Relaxed surfaces of Cr3C2 (Pnma)

Miller indices refer to the conventional cell with roughly a = 5.4 Å, b = 2.8 Å, c = 11.4 Å. A slab's termination, or an adsorbate's site, needn't be the most stable one. Unless it was free, the lattice is the bulk crystal's, which may come from another functional.

A (001) slab (8 C and 12 Cr atoms), relaxed in PBEsol with the first 8 atoms held:
20
Lattice="2.7608 0 0 0 5.4216 0 0 0 24.4383" pbc="T T F"
C 0.69 3.242 10.54
Cr 2.071 1.704 10.813
Cr 2.071 4.414 11.349
C 0.69 0.532 11.622
Cr 0.69 2.789 12.816
Cr 2.071 0.717 13.144
C 2.071 4.126 13.366
C 0.69 1.295 14.473
Cr 2.071 5.382 7.314
Cr 0.69 2.005 7.503
C 0.69 4.066 7.741
C 2.071 1.432 8.766
Cr 2.071 3.41 9.015
Cr 0.69 0.082 9.359
Cr 0.69 4.709 14.729
Cr 2.071 2.641 14.946
C 2.071 5.028 16.261
Cr 0.69 1.087 16.508
Cr 0.69 3.682 16.867
C 2.071 2.347 16.998

A (101) slab (24 C and 36 Cr atoms), relaxed in PBEsol:
60
Lattice="2.7608 0 0 0 12.5808 0 0 0 29.9777" pbc="T T F"
C 0.69 4.966 7.605
Cr 2.071 3.645 8.011
Cr 2.071 6.231 8.082
Cr 2.071 8.883 8.616
C 0.69 10.227 8.806
C 0.69 7.463 8.911
C 0.69 2.805 9.148
Cr 2.071 11.303 9.571
Cr 0.69 0.925 9.672
Cr 0.69 4.854 9.706
Cr 2.071 7.021 10.431
Cr 2.071 2.884 10.536
Cr 0.69 9.233 10.664
C 2.071 0.646 10.974
C 2.071 5.066 11.14
C 2.071 10.322 11.633
Cr 0.69 11.78 11.568
C 0.69 7.427 11.897
Cr 0.69 4.121 12.231
Cr 0.69 1.558 12.354
Cr 2.071 6.164 12.811
Cr 2.071 8.627 12.776
C 2.071 2.791 13.031
Cr 2.071 11.002 13.535
C 0.69 12.449 13.483
C 0.69 5.211 13.921
C 0.69 9.514 14.016
Cr 2.071 0.956 14.435
Cr 0.69 3.243 14.545
Cr 0.69 7.313 14.612
Cr 2.071 5.268 15.366
Cr 2.071 9.338 15.433
Cr 0.69 11.625 15.543
C 2.071 3.067 15.962
C 2.071 7.37 16.056
Cr 0.69 1.579 16.442
C 2.071 0.132 16.495
C 0.69 9.79 16.946
Cr 0.69 3.954 17.201
Cr 0.69 6.417 17.167
Cr 2.071 11.022 17.624
Cr 2.071 8.46 17.747
C 2.071 5.154 18.081
C 0.69 2.258 18.345
Cr 2.071 0.801 18.41
C 0.69 7.514 18.838
C 0.69 11.935 19.004
Cr 2.071 3.348 19.314
Cr 0.69 9.696 19.442
Cr 0.69 5.559 19.547
Cr 2.071 7.727 20.271
Cr 2.071 11.656 20.306
Cr 0.69 1.277 20.406
C 2.071 9.776 20.83
C 2.071 5.118 21.067
C 2.071 2.354 21.172
Cr 0.69 3.698 21.362
Cr 0.69 6.35 21.895
Cr 0.69 8.936 21.966
C 2.071 7.615 22.373

A (112) slab (40 C and 60 Cr atoms), relaxed in PBEsol:
100
Lattice="6.084 0 0 2.5055 12.3731 0 0 0 25.3105" pbc="T T F"
C 2.807 1.506 7.424
Cr 6.586 4.299 7.41
C 2.184 9.736 7.36
C 4.907 3.604 7.58
Cr 1.596 7.856 7.688
C 6.439 6.251 7.834
Cr 1.059 1.768 8.141
Cr 5.167 12.1 8.141
Cr 4.586 1.37 8.163
Cr 3.136 3.283 8.238
Cr 5.259 7.979 8.238
C 3.416 7.139 8.287
Cr 6.705 10.1 8.286
Cr 2.846 11.407 8.277
Cr 4.636 5.473 8.359
C 4.722 10.105 8.463
Cr 2.152 5.637 8.712
C 7.079 11.949 8.922
C 1.351 3.724 8.997
Cr 3.119 9.052 9.025
C 7.171 8.63 9.439
C 1.558 0.488 9.526
Cr 5.483 3.282 9.513
C 3.795 2.297 9.803
Cr 6.369 6.794 9.878
Cr 5.822 0.733 10.249
C 5.214 5.208 10.195
Cr 3.894 6.987 10.296
Cr 3.358 0.334 10.421
Cr 1.819 2.321 10.412
Cr 5.482 9.093 10.394
Cr 3.948 11.021 10.359
Cr 7.562 10.67 10.488
Cr 3.417 4.442 10.585
C 2.1 6.192 10.599
Cr 0.935 4.606 10.949
C 3.534 9.121 10.975
Cr 1.843 8.119 11.295
C 5.776 10.919 11.287
C 6.214 2.763 11.359
Cr 4.229 2.299 11.749
C 5.944 7.67 11.699
C 2.82 11.886 11.756
C 2.553 1.291 12.063
Cr 5.138 5.817 12.115
C 3.992 4.208 12.465
Cr 2.65 5.987 12.504
Cr 2.716 10.071 12.609
Cr 7.085 12.148 12.561
Cr 0.57 1.321 12.655
Cr 4.262 8.117 12.655
Cr 6.336 9.663 12.75
Cr 4.621 11.74 12.701
Cr 2.181 3.451 12.807
C 6.923 5.23 12.845
Cr 5.777 3.621 13.195
C 2.279 8.147 13.247
C 4.971 1.768 13.612
Cr 6.686 7.139 13.562
C 4.517 9.925 13.554
Cr 2.988 1.319 14.016
C 4.701 6.675 13.951
C 7.645 10.892 14.024
C 1.297 0.317 14.335
Cr 3.896 4.832 14.362
C 2.732 3.246 14.712
Cr 1.415 4.996 14.726
Cr 5.859 11.142 14.822
Cr 5.433 0.345 14.917
Cr 3.013 7.117 14.899
Cr 7.557 9.104 14.889
Cr 0.937 2.451 15.015
Cr 3.388 10.791 14.951
C 5.701 4.23 15.116
Cr 5.093 8.705 15.061
Cr 4.546 2.644 15.432
C 7.12 7.141 15.507
Cr 5.432 6.156 15.797
C 3.273 8.95 15.784
C 3.745 0.808 15.872
Cr 1.712 0.386 16.286
C 3.481 5.715 16.313
C 6.342 9.862 16.389
Cr 2.679 3.802 16.598
C 2.615 11.706 16.847
C 1.416 2.299 17.023
Cr 6.279 3.965 16.952
Cr 4.49 10.404 17.034
Cr 6.716 11.711 17.024
Cr 5.657 1.459 17.072
Cr 1.695 6.155 17.073
Cr 6.329 8.068 17.148
Cr 3.773 7.67 17.169
Cr 2.17 9.711 17.17
C 4.476 3.187 17.477
Cr 3.235 1.582 17.622
C 6.009 5.834 17.73
Cr 4.329 5.139 17.901
C 2.025 7.932 17.887
C 5.153 12.076 17.95

A (100) slab (16 C and 24 Cr atoms), relaxed in PBEsol:
40
Lattice="2.7608 0 0 0 11.3527 0 0 0 24.9668" pbc="T T F"
Cr 0.69 7.19 7.392
Cr 2.071 10.541 7.787
C 0.69 9.085 7.865
Cr 0.69 2.352 8.131
C 0.69 0.429 8.447
C 2.071 6.282 8.428
Cr 0.69 4.887 8.925
C 2.071 3.324 9.014
Cr 2.071 8.26 9.034
Cr 2.071 1.008 9.712
Cr 0.69 10.213 9.851
Cr 2.071 6.349 10.53
C 0.69 7.868 10.522
Cr 0.69 3.045 10.682
C 0.69 5 10.947
C 2.071 10.754 11.212
Cr 2.071 8.76 11.601
Cr 0.69 0.736 11.751
C 2.071 2.27 11.824
Cr 2.071 4.522 12.356
Cr 0.69 6.831 12.61
C 0.69 9.082 13.143
Cr 2.071 10.616 13.216
Cr 0.69 2.593 13.366
C 0.69 0.599 13.755
C 2.071 6.352 14.02
Cr 2.071 8.308 14.285
C 2.071 3.485 14.444
Cr 0.69 5.003 14.437
Cr 2.071 1.14 15.116
Cr 0.69 10.345 15.255
Cr 0.69 3.093 15.932
Cr 2.071 6.465 16.041
C 0.69 8.029 15.953
C 0.69 5.07 16.539
C 2.071 10.924 16.519
Cr 2.071 9.001 16.836
C 2.071 2.268 17.102
Cr 0.69 0.811 17.18
Cr 2.071 4.163 17.574
